Relaxed structures from a DFT study of one He atom on free-standing pristine monolayer 1H-WS2

They can include metastable forms, forms that only their symmetry keeps from distorting, and reference structures, such as a clean host or a free molecule. Many lattices were held, and may come from another functional. Learned potentials proposed many of the starting structures, and made any amorphous part.

A sheet (1 He, 54 S and 27 W atoms), relaxed in r2SCAN+rVV10:
82
Lattice="14.2861 8.2481 0 -14.2861 8.2481 0 0 0 17" pbc="T T F"
S -1.587 0.916 5.234
S 1.586 0.916 5.233
S -6.35 3.665 5.234
S -3.175 3.666 5.234
S -0.001 3.666 5.234
S 3.174 3.665 5.234
S 6.349 3.666 5.233
S -11.112 6.415 5.233
S -7.937 6.415 5.234
S -4.762 6.415 5.234
S -1.588 6.415 5.234
S 1.587 6.415 5.234
S 4.761 6.415 5.234
S 7.936 6.415 5.233
S 11.111 6.415 5.234
S -9.525 9.164 5.234
S -6.35 9.164 5.234
S -3.175 9.164 5.234
S -0.001 9.164 5.234
S 3.174 9.164 5.234
S 6.349 9.164 5.234
S 9.524 9.164 5.234
S -4.763 11.914 5.234
S -1.588 11.914 5.234
S 1.586 11.914 5.233
S 4.762 11.914 5.234
S -0.001 14.664 5.233
W -3.175 1.832 6.795
W 0 1.832 6.794
W 3.173 1.832 6.794
W -7.937 4.582 6.794
W -4.763 4.582 6.795
W -1.588 4.582 6.794
W 1.587 4.582 6.794
W 4.761 4.582 6.794
W 7.936 4.582 6.794
W -12.7 7.331 6.794
W -9.525 7.332 6.794
W -6.35 7.331 6.794
W -3.175 7.331 6.794
W -0.001 7.331 6.794
W 3.174 7.331 6.794
W 6.349 7.331 6.794
W 9.523 7.331 6.794
W 12.699 7.331 6.794
W -7.937 10.081 6.794
W -4.763 10.081 6.794
W -1.587 10.081 6.794
W 1.586 10.081 6.794
W 4.762 10.081 6.794
W 7.936 10.081 6.795
W -3.175 12.83 6.794
W 0 12.831 6.794
W 3.173 12.831 6.794
S -1.587 0.915 8.355
S 1.586 0.915 8.355
S -6.35 3.665 8.355
S -3.175 3.665 8.355
S 0 3.665 8.354
S 3.174 3.665 8.354
S 6.349 3.665 8.354
S -11.112 6.415 8.354
S -7.937 6.415 8.354
S -4.762 6.415 8.354
S -1.588 6.415 8.355
S 1.587 6.415 8.355
S 4.762 6.415 8.354
S 7.936 6.415 8.354
S 11.111 6.415 8.354
S -9.525 9.164 8.354
S -6.35 9.164 8.354
S -3.175 9.164 8.354
S -0.001 9.165 8.355
S 3.174 9.164 8.354
S 6.349 9.164 8.354
S 9.524 9.164 8.354
S -4.763 11.914 8.354
S -1.588 11.914 8.354
S 1.586 11.914 8.355
S 4.761 11.914 8.354
S -0.001 14.664 8.354
He 1.446 14.93 11.767

A sheet (1 He, 54 S and 27 W atoms), relaxed in r2SCAN+rVV10:
82
Lattice="14.2861 8.2481 0 -14.2861 8.2481 0 0 0 17" pbc="T T F"
S -1.589 0.917 5.265
S 1.585 0.917 5.264
S -6.351 3.667 5.264
S -3.177 3.667 5.265
S -0.002 3.667 5.265
S 3.173 3.666 5.265
S 6.348 3.667 5.265
S -11.114 6.417 5.264
S -7.939 6.416 5.264
S -4.764 6.416 5.265
S -1.589 6.416 5.265
S 1.585 6.416 5.265
S 4.76 6.416 5.265
S 7.935 6.416 5.265
S 11.11 6.416 5.265
S -9.526 9.166 5.265
S -6.352 9.166 5.265
S -3.177 9.165 5.265
S -0.002 9.165 5.265
S 3.172 9.166 5.265
S 6.348 9.165 5.265
S 9.522 9.166 5.265
S -4.764 11.915 5.265
S -1.589 11.915 5.265
S 1.585 11.915 5.264
S 4.76 11.915 5.264
S -0.002 14.665 5.264
W -3.176 1.834 6.825
W -0.002 1.833 6.825
W 3.172 1.833 6.825
W -7.939 4.583 6.825
W -4.764 4.583 6.825
W -1.589 4.583 6.825
W 1.586 4.583 6.825
W 4.76 4.583 6.825
W 7.935 4.583 6.825
W -12.701 7.333 6.824
W -9.526 7.333 6.824
W -6.352 7.333 6.825
W -3.176 7.332 6.825
W -0.002 7.332 6.825
W 3.173 7.332 6.825
W 6.348 7.333 6.825
W 9.522 7.333 6.825
W 12.697 7.333 6.825
W -7.939 10.082 6.825
W -4.764 10.082 6.825
W -1.589 10.082 6.825
W 1.585 10.082 6.825
W 4.76 10.082 6.825
W 7.935 10.082 6.825
W -3.176 12.831 6.825
W -0.002 12.832 6.824
W 3.172 12.832 6.824
S -1.589 0.917 8.385
S 1.585 0.917 8.385
S -6.352 3.667 8.385
S -3.176 3.667 8.385
S -0.001 3.666 8.385
S 3.173 3.666 8.385
S 6.348 3.667 8.385
S -11.114 6.416 8.385
S -7.939 6.416 8.385
S -4.764 6.416 8.385
S -1.589 6.416 8.386
S 1.586 6.416 8.385
S 4.76 6.416 8.385
S 7.935 6.416 8.385
S 11.11 6.416 8.385
S -9.527 9.165 8.385
S -6.352 9.165 8.385
S -3.177 9.166 8.385
S -0.002 9.165 8.385
S 3.173 9.166 8.385
S 6.347 9.166 8.385
S 9.522 9.166 8.385
S -4.763 11.915 8.385
S -1.589 11.915 8.385
S 1.585 11.916 8.385
S 4.76 11.915 8.385
S -0.002 14.665 8.385
He -0.029 16.47 11.736

A sheet (1 He, 54 S and 27 W atoms), relaxed in r2SCAN+rVV10:
82
Lattice="14.2861 8.2481 0 -14.2861 8.2481 0 0 0 17" pbc="T T F"
S -6.338 3.663 6.94
S -3.17 3.677 6.937
S 0.011 3.745 6.9
S 3.18 3.687 6.944
S 6.344 3.663 6.94
S -11.038 6.385 6.901
S -7.907 6.406 6.936
S -4.749 6.416 6.938
S -1.583 6.433 6.942
S 1.595 6.446 6.936
S 4.756 6.423 6.938
S 7.908 6.41 6.94
S 11.012 6.358 6.888
S -9.503 9.159 6.944
S -6.346 9.155 6.938
S -3.174 9.165 6.936
S 0.003 9.177 6.94
S 3.182 9.176 6.938
S 6.35 9.166 6.936
S 9.519 9.166 6.942
S -4.781 11.891 6.94
S -1.589 11.909 6.942
S 1.599 11.912 6.937
S 4.779 11.909 6.943
S -1.605 0.928 6.957
S 1.625 0.938 6.96
S 0.001 14.643 6.957
W 3.198 1.847 8.501
W -3.198 1.86 8.5
W 0.086 2.003 8.501
W -7.917 4.58 8.501
W -4.752 4.587 8.501
W -1.577 4.598 8.501
W 1.579 4.626 8.501
W 4.765 4.594 8.501
W 7.924 4.575 8.5
W 12.495 7.214 8.5
W -12.509 7.321 8.501
W -9.491 7.303 8.501
W -6.333 7.326 8.501
W -3.171 7.34 8.501
W 3.178 7.349 8.501
W 6.335 7.338 8.5
W 9.497 7.316 8.5
W 0.008 7.35 8.501
He 13.957 8.058 8.5
W -7.925 10.078 8.501
W -4.764 10.066 8.5
W -1.592 10.082 8.501
W 1.596 10.088 8.501
W 4.771 10.08 8.501
W 7.935 10.077 8.501
W -3.202 12.816 8.5
W 0.012 12.797 8.501
W 3.194 12.832 8.501
S -1.605 0.927 10.044
S 1.625 0.938 10.042
S 0.001 14.643 10.044
S -6.338 3.662 10.062
S -3.17 3.677 10.064
S 0.011 3.745 10.101
S 3.18 3.688 10.057
S 6.345 3.663 10.061
S -11.038 6.385 10.101
S -7.906 6.406 10.065
S -4.749 6.416 10.064
S -1.583 6.433 10.059
S 1.595 6.446 10.065
S 4.756 6.423 10.063
S 7.908 6.41 10.06
S 11.012 6.358 10.112
S -9.503 9.159 10.057
S -6.346 9.156 10.063
S -3.174 9.165 10.065
S 0.003 9.177 10.062
S 3.182 9.176 10.064
S 6.35 9.165 10.065
S 9.519 9.165 10.059
S -4.781 11.892 10.06
S -1.589 11.909 10.059
S 1.599 11.913 10.065
S 4.779 11.909 10.059

A sheet (1 He, 54 S and 27 W atoms), relaxed in r2SCAN+rVV10:
82
Lattice="14.2861 8.2481 0 -14.2861 8.2481 0 0 0 17" pbc="T T F"
He -0.098 0.131 5.32
S -1.589 0.917 8.558
S 1.585 0.917 8.559
S -6.351 3.667 8.558
S -3.176 3.667 8.558
S -0.001 3.667 8.558
S 3.174 3.666 8.559
S 6.348 3.667 8.558
S -11.113 6.416 8.559
S -7.938 6.416 8.559
S -4.764 6.416 8.559
S -1.589 6.416 8.558
S 1.586 6.416 8.558
S 4.761 6.416 8.559
S 7.935 6.416 8.559
S 11.11 6.416 8.559
S -9.526 9.165 8.559
S -6.351 9.165 8.559
S -3.176 9.166 8.558
S -0.001 9.165 8.558
S 3.173 9.166 8.559
S 6.348 9.166 8.559
S 9.522 9.165 8.558
S -4.763 11.915 8.559
S -1.588 11.915 8.559
S 1.586 11.915 8.559
S 4.761 11.915 8.559
S -0.001 14.665 8.558
W -3.176 1.833 10.118
W -0.002 1.834 10.118
W 3.173 1.833 10.119
W -7.938 4.583 10.119
W -4.764 4.583 10.118
W -1.589 4.583 10.118
W 1.586 4.583 10.118
W 4.761 4.583 10.118
W 7.935 4.583 10.119
W -12.7 7.333 10.119
W -9.526 7.333 10.119
W -6.351 7.332 10.119
W -3.176 7.333 10.118
W -0.001 7.332 10.118
W 3.173 7.332 10.118
W 6.348 7.332 10.119
W 9.523 7.333 10.119
W 12.697 7.333 10.118
W -7.938 10.082 10.119
W -4.763 10.082 10.119
W -1.589 10.082 10.118
W 1.586 10.082 10.118
W 4.761 10.082 10.119
W 7.935 10.082 10.119
W -3.176 12.831 10.119
W -0.002 12.832 10.119
W 3.173 12.831 10.119
S -1.588 0.917 11.678
S 1.585 0.917 11.679
S -6.351 3.667 11.679
S -3.176 3.666 11.678
S -0.001 3.666 11.679
S 3.173 3.667 11.679
S 6.348 3.667 11.679
S -11.113 6.416 11.679
S -7.938 6.416 11.68
S -4.763 6.416 11.679
S -1.589 6.416 11.679
S 1.586 6.416 11.679
S 4.761 6.416 11.678
S 7.935 6.416 11.679
S 11.11 6.416 11.679
S -9.526 9.166 11.679
S -6.351 9.166 11.678
S -3.176 9.165 11.678
S -0.001 9.165 11.678
S 3.173 9.165 11.678
S 6.348 9.165 11.679
S 9.523 9.166 11.678
S -4.763 11.915 11.679
S -1.589 11.915 11.679
S 1.586 11.915 11.679
S 4.761 11.915 11.679
S -0.002 14.665 11.679
